Relaxed point defects in Cs3NbTe4 (Pnma)

Each is one defect in a periodic cell, named by the atoms that it adds and removes. Nearby atoms may have rearranged, and its site needn't be the most stable one. Unless it was free, the lattice is the bulk crystal's, which may come from another functional.

Cs in place of one Te atom (Cs25Nb8Te31, charge +2, atomic moments summing to 0.8 μB), relaxed in r2SCAN:
64
Lattice="11.0163 0 11.005 -11.0163 0 11.005 0 -12.7037 11.005" pbc="T T T"
Cs -0.607 -0.539 2.239
Te -1.876 -1.132 6.108
Cs 1.524 -3.391 6.585
Cs 0.511 -6.919 8.788
Cs -3.889 -3.587 9.815
Cs 7.123 -2.954 9.938
Te 0.016 -3.157 10.243
Te 3.778 -5.272 10.298
Te 3.673 -0.972 10.547
Te -7.086 -1.062 10.63
Nb -2.504 -9.512 10.768
Nb 2.475 -3.199 11.201
Te -3.744 -7.31 11.446
Te -0.116 -9.517 11.849
Cs 3.464 -8.807 12.188
Cs -0.655 -5.709 13.182
Cs -0.137 -0.69 13.466
Te -3.337 -2.771 13.602
Te 7.777 -3.213 13.66
Te 2.389 -3.381 13.811
Te -8.894 -3.287 13.819
Cs 5.001 -0.561 14.225
Cs 5.138 -5.842 14.349
Cs -5.933 -5.733 14.268
Cs -6.47 -0.709 14.565
Cs -1.588 -9.361 15.448
Te 5.487 -9.742 15.484
Te -5.447 -9.46 15.694
Te 1.903 -7.353 15.799
Te 1.596 -11.593 15.942
Te -9.092 -7.3 16.058
Nb -3.091 -3.019 16.226
Nb 7.908 -3.269 16.274
Nb 3.073 -9.553 16.594
Nb -7.818 -9.454 16.821
Te -1.838 -5.242 16.827
Te 9.146 -5.458 17.008
Te -1.792 -0.95 17.129
Te 5.459 -3.308 17.248
Te -5.476 -3.127 17.328
Cs 1.553 -3.054 17.479
Cs -5.3 -12.387 18.382
Cs 5.992 -6.985 18.655
Cs -4.881 -6.824 18.696
Cs 6.017 -12.14 18.764
Te -2.426 -9.917 19.225
Te 8.774 -9.568 19.182
Te 3.244 -9.524 19.201
Te -7.561 -9.449 19.431
Cs 0.683 -6.73 19.438
Cs 0.645 -12.266 19.658
Te 0.097 -3.114 21.141
Nb -1.919 -8.898 21.53
Te 3.651 -5.412 21.507
Nb 2.482 -3.198 22.241
Te 7.245 -11.664 22.528
Te -3.786 -7.595 22.719
Te 0.057 -9.839 22.92
Cs -4.063 -11.71 23.028
Cs 4.003 -9.443 23.013
Cs -0.504 -5.845 24.26
Cs -1.365 -9.393 26.633
Te 1.95 -11.665 27.164
Cs 0.661 -12.085 30.893

Nb in place of one Te atom (Cs24Nb9Te31, charge +1), loosely relaxed in r2SCAN:
64
Lattice="11.0163 0 11.005 -11.0163 0 11.005 0 -12.7037 11.005" pbc="T T T"
Cs -0.56 -0.534 2.264
Te -1.748 -1.111 6.018
Cs 1.598 -3.232 6.511
Cs 0.603 -6.966 8.669
Cs -3.992 -3.22 9.918
Cs 7.018 -3.177 9.931
Te -0.07 -3.313 10.146
Te 3.58 -1.153 10.319
Te 3.663 -5.456 10.425
Te -7.311 -0.948 10.406
Te -3.989 -7.187 11.226
Nb 2.36 -3.297 11.151
Te -0.368 -9.53 11.873
Nb -3.116 -9.518 12.595
Cs -0.541 -5.806 13.245
Cs -0.475 -0.554 13.201
Te -3.204 -3.13 13.648
Te 7.801 -3.199 13.653
Te 2.245 -3.216 13.766
Te -8.765 -3.123 13.759
Cs -5.992 -5.72 14.098
Cs 4.99 -0.607 14.123
Cs 5.039 -5.794 14.171
Cs -5.998 -0.551 14.181
Te -5.235 -9.504 15.337
Te 5.672 -9.54 15.725
Te -9.018 -7.34 15.842
Te 1.966 -11.663 15.933
Cs -1.128 -9.41 15.859
Te 2.024 -7.299 16.014
Nb -3.041 -3.166 16.251
Nb 7.966 -3.243 16.256
Nb -7.673 -9.486 16.479
Nb 3.234 -9.515 16.722
Te 9.158 -5.464 17.011
Te -1.781 -5.346 16.971
Te -1.804 -0.992 17.048
Te -5.484 -3.237 17.219
Te 5.523 -3.129 17.219
Cs 1.597 -3.319 17.53
Cs 5.879 -12.32 18.59
Cs 5.832 -6.764 18.584
Cs -4.875 -12.23 18.694
Cs -4.896 -6.853 18.696
Te -7.566 -9.545 19.098
Te -2.277 -9.554 19.231
Te 3.328 -9.565 19.329
Cs 0.512 -12.202 19.727
Cs 0.485 -6.895 19.759
Te -0.067 -3.04 21.155
Te 3.549 -5.254 21.333
Nb 8.267 -9.526 21.421
Nb -2.438 -9.516 21.827
Nb 2.366 -3.078 22.149
Te 7 -11.849 22.255
Te -3.639 -7.312 22.539
Te -3.677 -11.679 22.586
Te -0.001 -9.531 22.792
Cs -7.017 -9.484 22.97
Cs 3.72 -9.472 23.041
Cs -0.455 -5.77 24.193
Cs -1.482 -9.435 26.362
Te 1.946 -11.563 26.749
Cs 0.673 -12.15 30.605

Nb in place of one Te atom (Cs24Nb9Te31, charge +3, atomic moments summing to 1.7 μB), loosely relaxed in r2SCAN:
64
Lattice="11.0163 0 11.005 -11.0163 0 11.005 0 -12.7037 11.005" pbc="T T T"
Cs -0.535 -0.702 2.162
Te -1.837 -1.126 5.951
Cs 1.609 -3.388 6.501
Cs 0.53 -6.986 8.836
Cs -3.949 -3.6 9.929
Cs 7.071 -2.944 9.872
Te -0.023 -3.203 10.162
Te -7.23 -1.347 10.196
Te 3.744 -5.255 10.398
Te 3.559 -0.916 10.554
Nb -2.505 -9.623 10.966
Nb 2.379 -3.158 11.21
Te -3.736 -7.428 11.646
Te -0.069 -9.64 11.928
Cs 3.529 -8.934 11.95
Cs -0.62 -5.848 13.254
Cs -0.416 -0.587 13.309
Te -3.167 -3.1 13.614
Te 7.762 -3.353 13.655
Te 2.118 -3.218 13.812
Te -8.647 -3.124 13.751
Cs -5.926 -0.599 13.835
Cs -5.938 -5.79 14.256
Cs 5.014 -0.688 14.261
Cs 4.832 -5.677 14.375
Te 5.793 -9.591 15.127
Cs -1.592 -9.845 15.467
Te 1.801 -7.693 15.636
Te 2.026 -11.857 15.743
Te -5.391 -9.579 15.676
Te -9.001 -7.38 16.033
Nb -3.045 -3.078 16.233
Nb 7.951 -3.332 16.267
Nb 3.26 -9.688 16.364
Nb -7.772 -9.579 16.749
Te 9.22 -5.486 17.04
Te -1.815 -5.247 17.026
Te -1.804 -0.914 17.028
Te -5.499 -3.049 17.16
Te 5.531 -3.37 17.299
Cs 1.563 -2.937 17.588
Cs -5.221 -12.461 18.437
Cs -5.106 -6.73 18.483
Cs 6.041 -12.278 18.794
Cs 6.098 -6.957 18.82
Te 3.37 -9.599 18.956
Te -2.611 -9.858 19.268
Te -7.592 -9.577 19.352
Te 8.652 -9.63 19.384
Cs 0.567 -12.282 19.518
Cs 0.564 -6.961 19.459
Te -0.014 -3.35 21.202
Te 3.55 -5.679 21.563
Nb -2.827 -9.035 21.724
Nb 2.439 -3.378 22.151
Te -3.772 -6.658 22.638
Te 7.259 -11.797 22.68
Cs 3.992 -9.582 23.023
Te -0.807 -9.484 23.433
Nb -3.487 -8.936 24.07
Cs -0.285 -5.716 24.428
Te 2.026 -11.796 27.055
Cs -1.04 -9.638 27.183
Cs 0.572 -12.198 30.907

Nb in place of one Te atom (Cs24Nb9Te31, charge -1, atomic moments summing to 1.3 μB), loosely relaxed in r2SCAN:
64
Lattice="11.0163 0 11.005 -11.0163 0 11.005 0 -12.7037 11.005" pbc="T T T"
Cs -0.526 -0.532 2.316
Te -1.935 -1.12 6.153
Cs 1.511 -3.179 6.571
Cs 0.482 -6.897 8.733
Cs -3.977 -3.128 9.863
Te -0.058 -3.175 10.241
Te 3.719 -1.128 10.439
Te 3.57 -5.417 10.466
Te -7.257 -0.938 10.569
Nb -2.376 -9.517 10.798
Nb 2.382 -3.231 11.229
Te -3.619 -7.324 11.499
Te 0.045 -9.532 11.83
Cs -0.473 -0.429 13.248
Cs -0.517 -5.814 13.264
Te 7.756 -3.161 13.685
Te -3.27 -3.07 13.653
Te 2.238 -3.199 13.848
Te -8.763 -3.165 13.856
Cs 4.996 -5.876 14.248
Cs -5.995 -5.781 14.246
Cs -6.101 -0.493 14.243
Cs 4.952 -0.547 14.193
Cs -1.533 -9.506 15.567
Te 5.517 -9.597 15.736
Te -5.478 -9.487 15.705
Te -9.143 -7.313 16.007
Te 1.781 -11.728 16.078
Te 1.838 -7.387 16.063
Nb 7.879 -3.262 16.283
Nb -3.097 -3.178 16.266
Nb -7.898 -9.49 16.743
Nb 3.097 -9.573 16.784
Te -1.895 -5.407 16.956
Te 9.158 -5.437 16.985
Te -1.772 -1.084 17.09
Te 5.422 -3.354 17.237
Te -5.519 -3.162 17.288
Cs 1.5 -3.402 17.573
Cs -5.422 -12.422 18.376
Cs 6.085 -12.216 18.807
Cs -4.944 -6.964 18.833
Cs 6.027 -6.952 18.758
Te -2.596 -9.998 19.212
Te 8.809 -9.575 19.192
Te 3.309 -9.571 19.385
Te -7.716 -9.484 19.351
Cs 0.52 -12.138 19.899
Cs 0.404 -7.034 19.873
Cs -3.946 -3.425 20.995
Te 0.015 -3.1 21.217
Te 3.683 -5.292 21.441
Nb -3.462 -11.279 21.558
Nb -2.255 -9.329 21.873
Nb 2.447 -3.124 22.243
Te 7.345 -11.643 22.586
Te -3.747 -7.139 22.553
Te 0.259 -9.579 22.969
Cs -6.923 -9.329 23.032
Cs 3.984 -9.401 23.107
Cs -0.485 -5.846 24.196
Cs -1.508 -9.413 26.413
Te 1.881 -11.696 27.061
Cs 0.594 -12.168 30.801

Nb in place of one Te atom (Cs24Nb9Te31, charge +2, atomic moments summing to 0.7 μB), relaxed in r2SCAN:
64
Lattice="11.0163 0 11.005 -11.0163 0 11.005 0 -12.7037 11.005" pbc="T T T"
Cs -0.532 -0.541 2.267
Te -1.725 -1.106 6.028
Cs 1.602 -3.158 6.508
Cs 0.665 -6.916 8.601
Cs 7.07 -3.292 9.913
Cs -3.94 -3.101 9.896
Te -0.015 -3.296 10.137
Te 3.673 -5.47 10.449
Te 3.661 -1.141 10.353
Te -7.31 -0.93 10.435
Nb 2.406 -3.286 11.159
Te -4.048 -7.177 11.334
Te -0.645 -9.53 11.875
Nb -3.353 -9.528 12.751
Cs -0.523 -5.79 13.233
Cs -0.483 -0.56 13.171
Te -3.204 -3.153 13.641
Te 7.82 -3.176 13.654
Te 2.231 -3.229 13.768
Te -8.788 -3.115 13.768
Cs 5.061 -5.791 14.182
Cs -6.018 -5.666 14.168
Cs 4.97 -0.664 14.179
Cs -5.986 -0.547 14.193
Te -5.186 -9.51 15.24
Te 5.677 -9.534 15.697
Te -9.019 -7.377 15.786
Cs -1.063 -9.377 15.885
Te 1.991 -11.661 15.956
Te 2.079 -7.273 16.034
Nb -3.027 -3.169 16.245
Nb 7.982 -3.23 16.258
Nb -7.657 -9.498 16.423
Nb 3.261 -9.509 16.733
Te 9.155 -5.47 17.003
Te -1.77 -5.347 16.973
Te -1.803 -0.979 17.026
Te -5.464 -3.239 17.231
Te 5.54 -3.125 17.229
Cs 1.596 -3.359 17.51
Cs 5.85 -12.367 18.515
Cs 5.804 -6.704 18.523
Cs -4.865 -12.236 18.695
Cs -4.887 -6.844 18.7
Te -7.549 -9.547 19.035
Te -2.296 -9.548 19.213
Te 3.395 -9.562 19.342
Cs 0.546 -12.181 19.753
Cs 0.526 -6.904 19.782
Te -0.012 -3.064 21.142
Te 3.643 -5.256 21.381
Nb 8.017 -9.53 21.466
Nb -2.453 -9.53 21.809
Nb 2.408 -3.088 22.164
Te 6.951 -11.873 22.344
Te -3.66 -7.334 22.537
Te -3.696 -11.696 22.556
Te -0.021 -9.541 22.787
Cs -6.986 -9.501 22.96
Cs 3.625 -9.484 23.048
Cs -0.467 -5.774 24.17
Cs -1.513 -9.436 26.319
Te 1.954 -11.557 26.712
Cs 0.722 -12.21 30.55
